Relaxed crystal structures

Ni2FeCr3O8 (R3m), relaxed in r2SCAN+U:
{"group": "R3m", "cell": {"a": 5.885, "c": 14.452}, "sites": [["Fe", "3a", 0, 0, 0.373], ["Ni", "3a", 0, 0, 0.6177], ["Ni", "3a", 0, 0, -0.0063], ["Cr", "9b", 0.4987, 0.5013, 0.4955], ["O", "3a", 0, 0, 0.2368], ["O", "3a", 0, 0, 0.7574], ["O", "9b", 0.1578, 0.8422, 0.0835], ["O", "9b", 0.8451, 0.1549, 0.9034]]}

Zn2Co3FeO8 (R-3m), relaxed in r2SCAN+U:
{"group": "R-3m", "cell": {"a": 5.765, "c": 14.213}, "sites": [["Zn", "6c", 0, 0, 0.3769], ["Fe", "3a", 0, 0, 0], ["Co", "9d", 0.5, 0, 0.5], ["O", "6c", 0, 0, 0.2368], ["O", "18h", 0.1519, 0.8481, 0.0917]]}

Ba3Co2FeO8 (P21/m), relaxed in r2SCAN+U:
{"group": "P2_1/m", "cell": {"a": 10.136, "b": 5.563, "c": 6.937, "beta": 88.83}, "sites": [["Ba", "2e", 0.2682, 0.25, 0.5152], ["Ba", "2e", 0.9141, 0.25, 0.806], ["Ba", "2e", 0.5738, 0.25, 0.1603], ["Fe", "2e", 0.2679, 0.25, 0.007], ["Co", "2e", 0.8769, 0.25, 0.2873], ["Co", "2e", 0.5811, 0.25, 0.6606], ["O", "2e", 0.0483, 0.25, 0.3162], ["O", "2e", 0.4232, 0.25, 0.8398], ["O", "2e", 0.7573, 0.25, 0.4854], ["O", "4f", 0.1656, 0.0193, 0.8721], ["O", "4f", 0.3266, 0.0069, 0.1753], ["O", "2d", 0.5, 0, 0.5]]}

Sr3Co2FeO8 (Pmc21), relaxed in r2SCAN+U:
{"group": "Pmc2_1", "cell": {"a": 12.353, "b": 5.414, "c": 5.337}, "sites": [["Sr", "2a", 0, 0.748, 0], ["Sr", "4c", 0.313, 0.7387, -0.0036], ["Co", "4c", 0.159, 0.248, -0.0009], ["Fe", "2b", 0.5, 0.1833, 0.9497], ["O", "2a", 0, 0.232, 0.0007], ["O", "4c", 0.1737, 0.0145, 0.2365], ["O", "4c", 0.1627, 0.5161, 0.2601], ["O", "4c", 0.3576, 0.2828, 0.0096], ["O", "2b", 0.5, 0.1371, 0.5963]]}

Ba3Co2FeO8 (P3m1), relaxed in r2SCAN+U:
{"group": "P3m1", "cell": {"a": 5.69, "c": 7.434}, "sites": [["Ba", "1a", 0, 0, 0.5], ["Ba", "1b", "1/3", "2/3", 0.8523], ["Ba", "1c", "2/3", "1/3", 0.1555], ["Co", "1a", 0, 0, 0.0051], ["Co", "1b", "1/3", "2/3", 0.2769], ["Fe", "1c", "2/3", "1/3", 0.7274], ["O", "1b", "1/3", "2/3", 0.5109], ["O", "1c", "2/3", "1/3", 0.4901], ["O", "3d", 0.165, 0.835, 0.1784], ["O", "3d", 0.835, 0.165, 0.8334]]}

Ba3Co2FeO8 (P1), relaxed in r2SCAN+U:
{"group": "P1", "cell": {"a": 5.595, "b": 5.783, "c": 7.063, "alpha": 84.87, "beta": 88.25, "gamma": 61.69}, "sites": [["Ba", "1a", 0, 0, 0], ["Ba", "1a", 0.3243, 0.3458, 0.678], ["Ba", "1a", 0.6547, 0.6704, 0.3251], ["Co", "1a", 0.0062, 0.0204, 0.5356], ["Co", "1a", 0.2888, 0.3579, 0.1464], ["Fe", "1a", 0.6716, 0.648, 0.8158], ["O", "1a", 0.0855, 0.1596, 0.3225], ["O", "1a", 0.2194, 0.5781, 0.3224], ["O", "1a", 0.3348, 0.8444, 0.6816], ["O", "1a", 0.4837, 0.0572, 0.0424], ["O", "1a", 0.5038, 0.516, 0.9981], ["O", "1a", 0.8055, 0.8651, 0.6317], ["O", "1a", 0.8226, 0.3458, 0.6663], ["O", "1a", 0.9725, 0.5443, 0.9743]]}

Ba3Ni2FeO8 (P21/m), relaxed in r2SCAN+U:
{"group": "P2_1/m", "cell": {"a": 10.095, "b": 5.582, "c": 6.874, "beta": 87.22}, "sites": [["Ba", "2e", 0.2679, 0.25, 0.5139], ["Ba", "2e", 0.917, 0.25, 0.7863], ["Ba", "2e", 0.5724, 0.25, 0.1622], ["Fe", "2e", 0.268, 0.25, 0.0046], ["Ni", "2e", 0.8726, 0.25, 0.2759], ["Ni", "2e", 0.5856, 0.25, 0.6583], ["O", "2e", 0.0385, 0.25, 0.3458], ["O", "2e", 0.4208, 0.25, 0.835], ["O", "2e", 0.7505, 0.25, 0.4867], ["O", "4f", 0.1617, 0.0194, 0.8785], ["O", "4f", 0.3249, 0.0127, 0.1696], ["O", "2d", 0.5, 0, 0.5]]}

Ba2FeAl3O8 (P3), relaxed in r2SCAN+U:
{"group": "P3", "cell": {"a": 5.254, "c": 8.962}, "sites": [["Ba", "1a", 0, 0, 0.25], ["Ba", "1a", 0, 0, 0.7491], ["Fe", "1b", "1/3", "2/3", 0.0496], ["Al", "1b", "1/3", "2/3", 0.451], ["Al", "1c", "2/3", "1/3", 0.5552], ["Al", "1c", "2/3", "1/3", 0.9435], ["O", "1b", "1/3", "2/3", 0.256], ["O", "1c", "2/3", "1/3", 0.7498], ["O", "3d", 0.344, 0.017, 0.9989], ["O", "3d", 0.6426, 0.0001, 0.5028]]}
